Relaxed surfaces of Mg2SiCu3 (P63/mmc)

Miller indices refer to the conventional cell with roughly a = 5.0 Å, c = 7.8 Å. A slab's termination, or an adsorbate's site, needn't be the most stable one. Unless it was free, the lattice is the bulk crystal's, which may come from another functional.

A (10-10) slab (18 Cu, 12 Mg and 6 Si atoms), relaxed in r2SCAN:
36
Lattice="4.977 0 0 0 7.8206 0 0 0 25.8437" pbc="T T F"
Mg 0 4.33 7.151
Cu 2.489 5.865 7.223
Mg 0 7.401 7.151
Cu 1.192 1.955 7.968
Cu 3.785 1.955 7.968
Si 2.489 0.011 8.52
Si 2.489 3.899 8.52
Cu 1.235 5.865 9.368
Cu 3.742 5.865 9.368
Mg 0 0.459 10.034
Mg 0 3.451 10.034
Cu 2.489 1.955 10.078
Mg 2.489 4.386 11.476
Cu 0 5.865 11.488
Mg 2.489 7.345 11.476
Cu 1.253 1.955 12.182
Cu 3.724 1.955 12.182
Si 0 0 12.922
Si 0 3.91 12.922
Cu 1.253 5.865 13.662
Cu 3.724 5.865 13.662
Mg 2.489 0.476 14.368
Cu 0 1.955 14.355
Mg 2.489 3.434 14.368
Mg 0 4.37 15.81
Cu 2.489 5.865 15.766
Mg 0 7.361 15.81
Cu 1.235 1.955 16.475
Cu 3.742 1.955 16.475
Si 2.489 3.921 17.323
Si 2.489 7.809 17.323
Cu 1.192 5.865 17.875
Cu 3.785 5.865 17.875
Cu 2.489 1.955 18.621
Mg 0 0.419 18.693
Mg 0 3.491 18.693

A (10-12) slab (24 Cu, 16 Mg and 8 Si atoms), relaxed in r2SCAN:
48
Lattice="4.977 0 0 0 11.6393 0 0 0 25.6417" pbc="T T F"
Mg 0 2.82 7.378
Cu 1.243 0.333 7.765
Cu 3.734 0.333 7.765
Mg 2.489 9.434 7.913
Cu 0 5.623 8.193
Si 2.489 2.187 8.382
Si 0 7.866 8.426
Cu 0 10.211 8.858
Mg 2.489 6.486 9.02
Cu 1.238 3.952 9.44
Cu 3.739 3.952 9.44
Mg 0 1.351 9.901
Mg 2.489 11.286 10.104
Cu 1.248 8.642 10.412
Cu 3.729 8.642 10.412
Mg 0 6.113 10.794
Cu 2.489 2.301 10.876
Si 0 10.513 11.324
Si 2.489 4.711 11.354
Cu 2.489 7.094 11.864
Mg 0 3.34 12
Cu 1.254 0.719 12.344
Cu 3.723 0.719 12.344
Mg 2.489 9.754 12.668
Mg 0 8.073 12.973
Cu 1.234 5.468 13.298
Cu 3.743 5.468 13.298
Mg 2.489 2.848 13.642
Cu 0 10.733 13.778
Si 0 1.477 14.287
Si 2.489 7.313 14.317
Mg 2.489 0.075 14.847
Cu 0 3.886 14.766
Cu 1.24 9.185 15.23
Cu 3.737 9.185 15.23
Mg 0 6.541 15.538
Mg 2.489 4.836 15.741
Cu 1.25 2.235 16.202
Cu 3.727 2.235 16.202
Mg 0 11.341 16.621
Cu 2.489 7.615 16.784
Si 2.489 9.961 17.215
Si 0 4.001 17.259
Cu 2.489 0.565 17.449
Mg 0 8.393 17.728
Cu 1.246 5.854 17.877
Cu 3.731 5.854 17.877
Mg 2.489 3.367 18.264

A (0001) slab (12 Cu, 8 Mg and 4 Si atoms), relaxed in r2SCAN with the first 8 atoms held:
24
Lattice="4.977 0 0 -2.4885 4.3102 0 0 0 28.4804" pbc="T T F"
Si 0 0 11.545
Mg 0 2.873 12.019
Cu 1.257 0.726 13.5
Cu 3.72 0.726 13.5
Cu 2.489 2.859 13.5
Mg 0 2.873 14.981
Si 0 0 15.455
Mg 2.489 1.437 15.929
Mg 0 2.873 7.211
Si 0 0 7.487
Mg 2.489 1.437 8.16
Cu 0 1.437 9.572
Cu -1.244 3.592 9.572
Cu 1.244 3.592 9.572
Mg 2.489 1.437 11.079
Cu 0 1.455 17.414
Cu -1.228 3.582 17.414
Cu 1.228 3.582 17.414
Mg 2.489 1.437 18.836
Si 0 0 19.337
Mg 0 2.873 19.99
Cu 1.274 0.735 21.172
Cu 3.703 0.735 21.172
Cu 2.489 2.839 21.172

A (11-22) slab (30 Cu, 20 Mg and 10 Si atoms), relaxed in r2SCAN:
60
Lattice="8.6205 0 0 0 9.27 0 0 0 24.8171" pbc="T T F"
Cu 2.847 0.38 7.423
Mg 7.157 1.542 7.983
Mg 5.782 6.227 7.963
Si 4.361 2.02 8.136
Si 8.553 6.654 8.208
Mg 2.794 7.031 8.245
Cu 0.709 8.92 8.192
Mg 1.455 2.406 8.339
Cu 3.631 4.293 8.25
Cu 7.982 4.436 8.328
Cu 4.996 9.009 8.305
Cu 5.818 3.615 9.223
Cu 7.141 8.28 9.262
Mg 1.457 4.898 10.015
Mg 2.847 0.223 10.061
Si 0.021 0.625 10.286
Cu 3.609 2.911 10.326
Cu 7.946 2.967 10.261
Si 4.292 5.274 10.262
Cu 0.693 7.556 10.349
Cu 5.019 7.601 10.286
Mg 5.741 1.052 10.573
Mg 7.184 5.687 10.585
Cu 1.455 2.281 11.371
Cu 2.856 6.92 11.352
Mg 5.75 3.538 12.156
Mg 7.185 8.179 12.152
Cu 3.586 1.623 12.424
Cu 7.874 1.605 12.385
Si 0 3.926 12.409
Cu 0.746 6.247 12.432
Cu 5.035 6.229 12.393
Si 4.31 8.561 12.409
Mg 2.87 4.313 12.661
Mg 1.436 8.943 12.665
Cu 7.166 5.571 13.446
Cu 5.764 0.932 13.466
Mg 1.436 2.164 14.232
Mg 2.879 6.799 14.244
Cu 3.602 0.25 14.531
Cu 7.928 0.295 14.468
Cu 5.012 4.941 14.491
Si 8.599 7.226 14.531
Si 4.328 2.577 14.555
Cu 0.675 4.884 14.556
Mg 7.164 2.953 14.802
Mg 5.773 7.628 14.756
Cu 2.802 4.236 15.594
Cu 1.48 8.841 15.555
Cu 0.639 3.416 16.489
Mg 7.166 5.445 16.478
Cu 3.624 8.113 16.512
Mg 5.826 0.821 16.572
Si 0.067 1.197 16.609
Cu 4.99 3.558 16.567
Cu 7.911 8.202 16.625
Si 4.259 5.832 16.681
Mg 1.464 6.309 16.834
Mg 2.839 1.624 16.854
Cu 5.773 7.471 17.394

A (10-11) slab (36 Cu, 24 Mg and 12 Si atoms), relaxed in r2SCAN with the first 28 atoms held:
72
Lattice="9.27 0 0 -2.6722 9.5887 0 0 0 25.7172" pbc="T T F"
Mg 5.662 4.161 10.935
Mg 4.326 8.956 10.935
Cu 2.951 3.406 11.007
Cu 1.615 8.2 11.007
Si 0.627 2.758 11.335
Si -0.709 7.552 11.335
Mg 4.862 1.355 11.735
Cu 7.572 2.11 11.663
Mg 3.525 6.149 11.735
Cu 6.236 6.905 11.663
Mg 0.227 0.063 12.364
Mg -1.11 4.857 12.364
Cu 2.276 1.913 12.914
Cu 1.601 4.335 12.914
Cu 0.94 6.707 12.914
Cu 0.265 9.129 12.914
Si 3.926 3.677 13.222
Si 2.59 8.472 13.222
Cu 6.911 0.648 13.531
Cu 6.25 3.02 13.531
Cu 5.575 5.442 13.531
Cu 4.914 7.814 13.531
Mg -0.309 2.497 14.081
Mg -1.645 7.292 14.081
Mg 4.326 1.206 14.71
Mg 2.99 6 14.71
Cu 1.615 0.45 14.782
Cu 0.279 5.244 14.782
Mg 6.94 7.115 7.216
Cu 4.308 6.354 7.346
Si 2.003 5.708 7.597
Si 3.204 0.929 7.736
Cu 1.083 0.173 7.964
Mg 6.195 4.308 7.994
Cu -0.218 5.237 7.956
Mg 4.822 9.097 7.985
Mg 1.564 3.032 8.405
Mg 0.38 7.861 8.434
Cu 4.959 0.124 9.13
Cu 4.3 2.488 9.131
Cu 3.612 4.836 9.171
Cu 2.932 7.306 9.168
Si 6.606 1.851 9.424
Si 5.241 6.625 9.489
Cu 8.92 1.189 9.707
Cu -1.006 3.605 9.697
Cu 7.599 5.982 9.758
Cu 6.902 8.398 9.786
Mg 2.343 0.662 10.337
Mg 1.046 5.451 10.293
Si 7.237 4.608 15.103
Si 5.903 9.394 15.115
Cu 4.905 3.939 15.436
Cu 3.565 8.758 15.446
Mg 0.83 7.985 15.453
Mg 2.11 3.175 15.691
Mg 5.452 6.693 16.086
Mg 6.848 1.898 16.198
Cu 0.241 1.39 16.679
Cu -0.416 3.73 16.675
Cu -1.048 6.146 16.718
Cu -1.736 8.585 16.719
Si 2.579 0.731 17.063
Si 1.245 5.509 17.055
Cu 4.828 0.054 17.227
Cu 4.238 2.435 17.181
Cu 3.555 4.913 17.181
Cu 2.823 7.253 17.232
Mg 6.268 4.385 17.802
Mg 4.919 9.054 17.821
Cu 6.667 7.021 18.314
Mg 0.308 7.843 18.275

A (10-13) slab (30 Cu, 20 Mg and 10 Si atoms), relaxed in r2SCAN with the first 19 atoms held:
60
Lattice="4.977 0 0 2.4885 15.1117 0 0 0 25.2795" pbc="T T F"
Cu 3.72 13.056 10.688
Cu 6.234 13.056 10.688
Mg 2.489 0.549 10.844
Cu 4.977 4.278 11.428
Si 2.489 7.735 11.621
Cu 4.977 11.193 11.815
Mg 2.489 14.922 12.399
Cu 1.257 2.414 12.555
Cu 3.72 2.414 12.555
Mg 2.489 5.031 12.702
Si 4.977 13.447 12.737
Mg 4.977 6.752 12.771
Cu 3.746 9.368 12.919
Cu 6.208 9.368 12.919
Mg 2.489 11.972 13.074
Cu 2.489 0.589 13.658
Si 4.977 4.047 13.852
Cu 2.489 7.505 14.045
Mg 4.977 11.234 14.63
Si 2.489 15.029 7.32
Cu 2.489 3.513 7.616
Mg 4.977 7.292 8.028
Mg 4.977 14.29 8.143
Si 2.489 5.691 8.232
Mg 2.489 12.413 8.232
Cu 3.731 9.829 8.351
Cu 6.223 9.829 8.351
Cu 1.253 1.595 8.458
Cu 3.724 1.595 8.458
Mg 4.977 4.179 8.528
Cu 2.489 7.91 9.116
Si 4.977 11.545 9.286
Cu 2.489 14.901 9.722
Mg 2.489 3.483 10.199
Cu 1.244 6.077 10.329
Cu 3.733 6.077 10.329
Si 4.977 2.042 10.494
Mg 4.977 8.729 10.526
Mg 2.489 10.478 10.598
Mg 4.977 1.323 14.84
Cu 3.723 13.805 14.756
Cu 6.232 13.805 14.756
Mg 2.489 3.067 14.944
Si 2.489 9.755 14.974
Cu 1.247 5.702 15.143
Cu 3.73 5.702 15.143
Mg 4.977 8.253 15.247
Cu 2.489 12.028 15.967
Si 2.489 0.235 16.171
Cu 4.977 3.868 16.353
Mg 2.489 7.586 16.929
Cu 3.769 10.148 16.928
Cu 6.185 10.148 16.928
Cu 1.239 1.945 17.105
Cu 3.738 1.945 17.105
Mg 4.977 12.589 17.144
Mg 2.489 14.523 17.115
Si 4.977 6.076 17.237
Mg 2.489 4.475 17.444
Cu 4.977 8.251 17.85

A (20-23) slab (42 Cu, 28 Mg and 14 Si atoms), relaxed in r2SCAN with the first 29 atoms held:
84
Lattice="4.977 0 0 2.4885 20.294 0 0 0 27.1052" pbc="T T F"
Mg 2.489 11.505 11.64
Si 4.977 0.535 11.892
Mg 4.977 5.014 11.866
Mg 2.489 16.35 11.917
Mg 4.977 9.859 12.143
Cu 1.257 2.504 12.578
Cu 3.72 2.504 12.578
Cu 4.977 12.637 12.595
Si 4.977 15.069 12.722
Cu 4.977 17.501 12.849
Cu 1.231 7.339 12.866
Cu 3.746 7.339 12.866
Mg 4.977 20.279 13.301
Mg 2.489 13.788 13.527
Mg 2.489 4.83 13.578
Si 2.489 9.309 13.553
Mg 2.489 18.632 13.804
Cu 3.746 11.278 14.239
Cu 6.208 11.278 14.239
Cu 4.977 1.117 14.256
Si 4.977 3.549 14.383
Cu 4.977 5.98 14.51
Cu 3.72 16.113 14.527
Cu 6.234 16.113 14.527
Mg 4.977 8.759 14.962
Mg 2.489 2.268 15.188
Mg 4.977 13.604 15.239
Si 4.977 18.083 15.214
Mg 2.489 7.112 15.465
Mg 4.979 3.861 7.39
Cu 4.976 6.845 7.864
Cu 1.246 1.46 8.123
Cu 3.732 1.459 8.124
Si 2.489 3.397 8.445
Mg 2.488 7.874 8.509
Mg 4.978 19.253 8.637
Mg 2.491 12.604 8.984
Cu 1.248 5.311 9.236
Cu 3.732 5.309 9.236
Cu 2.49 15.511 9.429
Si 2.496 17.777 9.364
Cu 2.491 20.173 9.464
Cu 1.244 10.151 9.631
Cu 3.734 10.151 9.631
Mg 4.978 2.77 10.08
Si 4.979 12.077 10.141
Mg 4.978 16.475 10.129
Mg 4.978 7.654 10.284
Mg 2.489 1.112 10.532
Cu 2.49 3.862 10.901
Cu 3.732 14.014 10.897
Cu 6.224 14.016 10.896
Si 2.491 6.304 11.051
Cu 2.488 8.721 11.183
Cu 3.738 18.84 11.214
Cu 6.22 18.836 11.213
Cu 2.489 9.858 15.906
Cu 3.729 20.072 15.89
Cu 6.224 20.073 15.89
Si 2.489 12.279 16.075
Cu 1.251 4.6 16.2
Cu 3.725 4.599 16.199
Cu 2.488 14.756 16.2
Mg 2.488 17.505 16.575
Mg 4.977 11.015 16.813
Si 4.977 6.553 16.889
Mg 4.976 2.128 16.976
Mg 4.977 15.848 17.031
Cu 1.241 8.479 17.581
Cu 3.737 8.481 17.58
Cu 4.977 18.748 17.641
Si 2.487 0.841 17.748
Cu 2.486 3.105 17.669
Cu 3.732 13.32 17.858
Cu 6.221 13.32 17.855
Mg 2.488 6.018 18.118
Mg 2.487 19.642 18.486
Si 2.489 15.233 18.644
Mg 2.489 10.715 18.716
Cu 3.735 17.159 18.981
Cu 6.218 17.158 18.981
Si 4.978 9.627 19.239
Cu 4.979 11.867 19.316
Mg 4.977 14.751 19.732

A (11-23) slab (36 Cu, 24 Mg and 12 Si atoms), relaxed in r2SCAN with the first 29 atoms held:
72
Lattice="8.6205 0 0 4.3102 10.8118 0 0 0 25.1108" pbc="T T F"
Mg 2.873 6 10.628
Cu 9.346 7.939 10.741
Cu 5.762 2.524 10.751
Cu 5.036 7.921 10.76
Mg 7.184 9.861 10.873
Si 4.31 10.204 11.201
Mg 10.057 10.547 11.528
Cu 7.895 1.674 11.641
Cu 3.584 1.656 11.66
Cu 7.169 7.071 11.651
Mg 1.437 3.595 11.773
Si 4.31 3.939 12.101
Mg 7.184 4.282 12.428
Cu 5.036 6.221 12.541
Cu 1.452 0.806 12.551
Cu 9.346 6.203 12.56
Mg 11.494 8.142 12.673
Si 8.62 8.485 13.001
Mg 5.747 8.828 13.328
Cu 7.895 10.768 13.441
Cu 2.859 5.353 13.451
Cu 12.205 10.75 13.46
Mg 5.747 1.877 13.573
Si 8.62 2.22 13.901
Mg 2.873 2.563 14.228
Cu 9.346 4.503 14.341
Cu 5.036 4.485 14.36
Cu 10.072 9.9 14.351
Mg 7.184 6.424 14.473
Cu 0.752 0.782 7.408
Mg 2.74 2.613 7.387
Si 8.558 2.898 7.585
Mg 5.81 3.336 7.934
Cu 7.919 5.13 8.104
Cu 3.664 5.208 8.192
Mg 10.076 7.038 8.181
Cu 7.129 10.613 8.231
Si 4.236 7.404 8.506
Mg 7.111 7.819 8.574
Cu 5.02 9.621 8.886
Mg 7.187 0.7 9.004
Cu 10.08 4.26 8.988
Cu 9.255 9.672 9.057
Si 4.398 1.136 9.29
Mg 1.408 1.488 9.809
Cu 3.625 3.402 9.822
Cu 7.917 3.372 9.909
Cu 11.449 8.815 9.851
Mg 5.765 5.413 9.971
Si 8.588 5.695 10.272
Si 4.289 6.742 14.813
Mg 10.086 7.038 15.095
Cu 3.607 9.047 15.19
Mg 1.412 0.12 15.291
Cu 7.145 3.612 15.274
Cu 7.917 9.019 15.266
Si 4.4 0.46 15.814
Cu 4.954 2.735 16.032
Mg 7.19 0.899 16.094
Cu 5.743 8.151 16.122
Cu 9.332 2.78 16.203
Mg 2.845 4.577 16.465
Si 8.545 4.996 16.637
Cu 2.825 1.799 16.866
Mg 5.768 5.411 16.904
Cu 7.909 7.251 16.941
Cu 3.582 7.277 17.046
Mg 10.123 9.089 17.196
Si 4.27 9.533 17.493
Cu 0.764 0.831 17.699
Cu 10.061 6.443 17.672
Mg 7.051 9.802 17.724

A (11-20) slab (30 Cu, 20 Mg and 10 Si atoms), relaxed in r2SCAN:
60
Lattice="7.8206 0 0 0 8.6205 0 0 0 26.7368" pbc="T T F"
Cu 1.955 3.745 7.366
Cu 5.865 4.876 7.366
Mg 4.338 2.81 8.29
Mg 7.393 2.81 8.29
Mg 0.428 5.81 8.29
Mg 3.482 5.81 8.29
Cu 1.955 1.405 8.4
Cu 5.865 7.215 8.4
Si 0 0 8.501
Si 3.91 0 8.501
Cu 5.865 0.763 9.597
Cu 1.955 7.857 9.597
Cu 1.955 3.559 9.678
Cu 5.865 5.061 9.678
Mg 0.455 1.444 10.873
Mg 3.455 1.444 10.873
Cu 5.865 2.86 10.87
Si 0 4.31 10.857
Si 3.91 4.31 10.857
Cu 1.955 5.761 10.87
Mg 4.365 7.177 10.873
Mg 7.365 7.177 10.873
Cu 5.865 0.738 12.108
Cu 1.955 7.883 12.108
Cu 1.955 3.586 12.153
Cu 5.865 5.035 12.153
Si 0 0 13.368
Si 3.91 0 13.368
Cu 1.955 1.441 13.368
Mg 4.386 2.873 13.368
Mg 7.345 2.873 13.368
Mg 0.476 5.747 13.368
Mg 3.434 5.747 13.368
Cu 5.865 7.18 13.368
Cu 5.865 0.738 14.629
Cu 1.955 3.586 14.584
Cu 5.865 5.035 14.584
Cu 1.955 7.883 14.629
Mg 0.455 1.444 15.864
Mg 3.455 1.444 15.864
Cu 5.865 2.86 15.867
Si 0 4.31 15.879
Si 3.91 4.31 15.879
Cu 1.955 5.761 15.867
Mg 4.365 7.177 15.864
Mg 7.365 7.177 15.864
Cu 5.865 0.763 17.14
Cu 1.955 3.559 17.059
Cu 5.865 5.061 17.059
Cu 1.955 7.857 17.14
Si 0 0 18.236
Si 3.91 0 18.236
Cu 1.955 1.405 18.337
Cu 5.865 7.215 18.337
Mg 4.338 2.81 18.447
Mg 7.393 2.81 18.447
Mg 0.428 5.81 18.447
Mg 3.482 5.81 18.447
Cu 1.955 3.745 19.371
Cu 5.865 4.876 19.371

A (20-21) slab (30 Cu, 20 Mg and 10 Si atoms), relaxed in r2SCAN with the first 20 atoms held:
60
Lattice="4.977 0 0 2.4885 16.2242 0 0 0 24.236" pbc="T T F"
Mg 4.977 6.319 10.371
Si 2.489 2.625 10.843
Mg 2.489 15.155 11.315
Cu 2.489 0.354 11.723
Cu 3.746 8.472 11.702
Cu 6.208 8.472 11.702
Mg 4.977 11.003 11.662
Si 2.489 6.394 11.882
Cu 2.489 12.435 12.041
Mg 4.977 1.786 12.102
Cu 1.231 4.317 12.062
Cu 3.746 4.317 12.062
Mg 4.977 13.858 12.448
Si 2.489 10.164 12.921
Mg 4.977 6.47 13.393
Mg 2.489 2.319 13.739
Cu 2.489 7.894 13.801
Cu 3.746 16.012 13.779
Cu 6.208 16.012 13.779
Si 2.489 13.934 13.96
Mg 2.49 0.086 7.191
Mg 2.488 12.03 7.447
Cu 4.977 1.461 7.618
Si 4.974 7.528 7.704
Cu 3.694 9.575 7.664
Cu 6.258 9.574 7.663
Mg 2.489 2.988 7.838
Cu 4.978 13.623 7.897
Cu 1.209 5.517 8.001
Cu 3.767 5.515 8.001
Mg 2.489 14.946 8.254
Si 4.977 11.334 8.646
Mg 2.488 7.612 9.121
Mg 4.976 3.455 9.523
Cu 1.232 0.931 9.641
Cu 3.745 0.929 9.64
Cu 4.977 9.01 9.682
Si 4.977 15.063 9.8
Cu 2.488 4.855 9.931
Mg 2.488 10.458 10.02
Cu 3.718 12.98 9.983
Cu 6.237 12.98 9.982
Cu 4.977 3.74 14.054
Mg 4.977 9.349 14.147
Cu 3.743 11.854 14.157
Cu 6.211 11.855 14.155
Mg 2.489 5.208 14.685
Si 4.977 1.444 15.102
Mg 4.977 14.037 15.515
Cu 1.213 7.334 15.841
Cu 3.764 7.334 15.842
Cu 2.487 15.387 15.867
Si 4.977 5.24 15.973
Mg 2.489 9.779 15.958
Cu 1.283 3.199 16.09
Cu 3.694 3.199 16.09
Cu 4.978 11.233 16.187
Mg 2.49 0.739 16.299
Mg 2.487 12.733 16.571
Si 4.979 9.072 16.898

A (21-30) slab (42 Cu, 28 Mg and 14 Si atoms), relaxed in r2SCAN:
84
Lattice="7.8206 0 0 0 13.168 0 0 0 25.1808" pbc="T T F"
Mg 4.288 12.246 7.223
Mg 7.443 12.246 7.223
Cu 5.865 5.577 7.375
Cu 1.955 4.495 7.613
Cu 1.955 10.809 7.566
Si 3.915 9.463 7.844
Si 7.815 9.463 7.844
Cu 5.865 1.242 7.963
Cu 5.865 8.049 7.988
Mg 0.425 6.652 8.13
Mg 3.486 6.652 8.13
Cu 1.955 13.105 8.3
Mg 4.356 3.697 8.639
Mg 7.374 3.697 8.639
Cu 5.865 10.392 8.773
Cu 1.955 8.861 9.036
Cu 1.955 2.394 9.082
Si 0.026 0.979 9.263
Si 3.885 0.979 9.263
Cu 5.865 6.153 9.631
Cu 5.865 12.669 9.671
Cu 1.955 4.669 9.937
Mg 0.463 11.296 9.914
Mg 3.447 11.296 9.914
Cu 5.865 1.902 10.379
Mg 4.367 8.451 10.428
Mg 7.364 8.451 10.428
Cu 1.955 0.475 10.712
Cu 1.955 7.046 10.671
Si 3.918 5.629 10.939
Si 7.813 5.629 10.939
Cu 5.865 4.217 11.225
Cu 5.865 10.819 11.235
Mg 0.455 2.834 11.476
Mg 3.455 2.834 11.476
Cu 1.955 9.372 11.49
Mg 4.384 0.021 12.042
Mg 7.347 0.021 12.042
Cu 5.865 6.585 12.079
Cu 1.955 11.769 12.31
Cu 1.955 5.195 12.377
Si 0 10.346 12.59
Si 3.91 10.346 12.59
Cu 5.865 2.33 12.803
Cu 5.865 8.924 12.871
Cu 1.955 0.939 13.102
Mg 0.474 7.504 13.139
Mg 3.437 7.504 13.139
Mg 4.366 4.69 13.705
Mg 7.365 4.69 13.705
Cu 5.865 11.32 13.691
Cu 1.955 9.874 13.946
Cu 1.955 3.307 13.956
Si 0.007 1.896 14.241
Si 3.903 1.896 14.241
Cu 5.865 0.478 14.51
Cu 5.865 7.049 14.469
Cu 1.955 5.622 14.802
Mg 0.456 12.241 14.753
Mg 3.454 12.241 14.753
Cu 5.865 2.856 15.244
Mg 4.373 9.397 15.267
Mg 7.358 9.397 15.267
Cu 1.955 8.024 15.509
Cu 1.955 1.371 15.55
Si 3.936 6.545 15.917
Si 7.795 6.545 15.917
Cu 5.865 5.131 16.099
Cu 5.865 11.831 16.145
Cu 1.955 10.3 16.407
Mg 0.446 3.827 16.542
Mg 3.464 3.827 16.542
Cu 5.865 7.588 16.88
Mg 4.335 0.873 17.051
Mg 7.396 0.873 17.051
Cu 1.955 6.283 17.217
Cu 1.955 12.644 17.192
Si 0.005 11.229 17.337
Si 3.905 11.229 17.337
Cu 5.865 3.03 17.568
Cu 5.865 9.883 17.615
Cu 1.955 1.948 17.806
Mg 0.378 8.447 17.958
Mg 3.533 8.447 17.958

A (10-13) slab (60 Cu, 40 Mg and 20 Si atoms), relaxed in r2SCAN:
120
Lattice="9.954 0 0 2.4885 15.1117 0 0 0 25.4731" pbc="T T F"
Si 2.491 15.024 7.334
Cu 2.489 3.526 7.626
Cu 7.464 3.514 7.618
Mg 4.979 7.298 8.015
Mg 9.95 7.293 8.014
Si 2.477 5.702 8.221
Si 7.471 5.688 8.228
Mg 2.491 12.442 8.234
Cu 3.728 9.836 8.338
Cu 6.221 9.842 8.344
Cu 8.708 9.845 8.345
Cu 11.203 9.839 8.338
Mg 5.001 14.321 8.27
Mg 9.932 14.32 8.271
Mg 7.465 12.381 8.351
Cu 1.259 1.596 8.452
Cu 8.696 1.592 8.453
Mg 9.954 4.178 8.531
Cu 3.701 1.662 8.585
Cu 6.252 1.658 8.588
Mg 4.976 4.193 8.552
Cu 2.484 7.914 9.096
Cu 7.468 7.912 9.086
Si 4.969 11.561 9.274
Si 9.963 11.561 9.274
Cu 7.462 14.875 9.506
Cu 2.49 14.92 9.746
Mg 2.467 3.52 10.231
Mg 7.486 3.518 10.228
Cu 1.244 6.071 10.329
Cu 3.731 6.075 10.318
Cu 6.216 6.072 10.31
Cu 8.713 6.066 10.321
Si 4.976 2.03 10.533
Si 9.954 2.06 10.502
Mg 4.971 8.728 10.504
Mg 9.96 8.726 10.501
Mg 2.489 10.496 10.594
Mg 7.464 10.471 10.601
Cu 3.722 13.076 10.708
Cu 6.222 13.109 10.7
Cu 8.709 13.112 10.698
Cu 11.21 13.076 10.708
Mg 2.482 0.571 10.878
Mg 7.473 0.57 10.881
Cu 4.978 4.274 11.442
Cu 9.953 4.281 11.463
Si 7.462 7.75 11.549
Si 2.491 7.763 11.577
Cu 4.989 11.193 11.748
Cu 9.942 11.194 11.746
Mg 2.488 14.916 12.434
Mg 7.466 14.919 12.372
Cu 1.257 2.426 12.584
Cu 3.717 2.404 12.563
Cu 6.237 2.406 12.566
Cu 8.697 2.426 12.586
Mg 2.484 5.047 12.736
Mg 7.47 5.038 12.731
Mg 4.981 6.736 12.737
Mg 9.949 6.745 12.742
Si 4.977 13.447 12.737
Si 9.954 13.447 12.737
Cu 3.748 9.378 12.911
Cu 6.209 9.357 12.889
Cu 8.723 9.357 12.887
Cu 11.183 9.377 12.907
Mg 7.466 11.978 13.039
Mg 2.488 11.975 13.101
Cu 2.476 0.59 13.725
Cu 7.477 0.589 13.727
Si 4.974 4.02 13.897
Si 9.957 4.033 13.924
Cu 2.487 7.508 14.031
Cu 7.467 7.502 14.01
Mg 4.983 11.212 14.595
Mg 9.947 11.212 14.592
Cu 3.732 13.785 14.773
Cu 6.232 13.818 14.766
Cu 8.698 13.818 14.765
Cu 11.199 13.782 14.775
Mg 4.977 1.287 14.879
Mg 9.955 1.312 14.872
Si 2.489 9.753 14.94
Mg 2.495 3.054 14.969
Mg 7.46 3.057 14.972
Si 7.466 9.722 14.971
Cu 6.221 5.712 15.144
Cu 1.249 5.711 15.163
Cu 3.734 5.707 15.155
Cu 8.706 5.716 15.152
Mg 4.998 8.263 15.242
Mg 9.934 8.265 15.245
Cu 7.464 11.974 15.727
Cu 2.492 12.019 15.968
Si 2.497 0.222 16.199
Si 7.457 0.221 16.199
Cu 4.981 3.868 16.377
Cu 9.951 3.871 16.388
Mg 2.489 7.589 16.921
Mg 7.466 7.604 16.943
Cu 3.764 10.12 16.888
Cu 11.167 10.125 16.885
Cu 6.207 10.187 17.021
Cu 8.724 10.19 17.02
Cu 1.244 1.941 17.129
Cu 3.738 1.947 17.135
Cu 6.217 1.944 17.135
Cu 8.712 1.938 17.128
Mg 2.489 14.513 17.122
Si 9.949 6.095 17.245
Mg 4.954 12.574 17.203
Mg 9.976 12.574 17.202
Mg 7.463 14.453 17.239
Si 4.989 6.081 17.252
Mg 2.487 4.485 17.458
Mg 7.469 4.489 17.459
Cu 4.977 8.257 17.847
Cu 9.955 8.269 17.855
Si 7.463 11.871 18.139
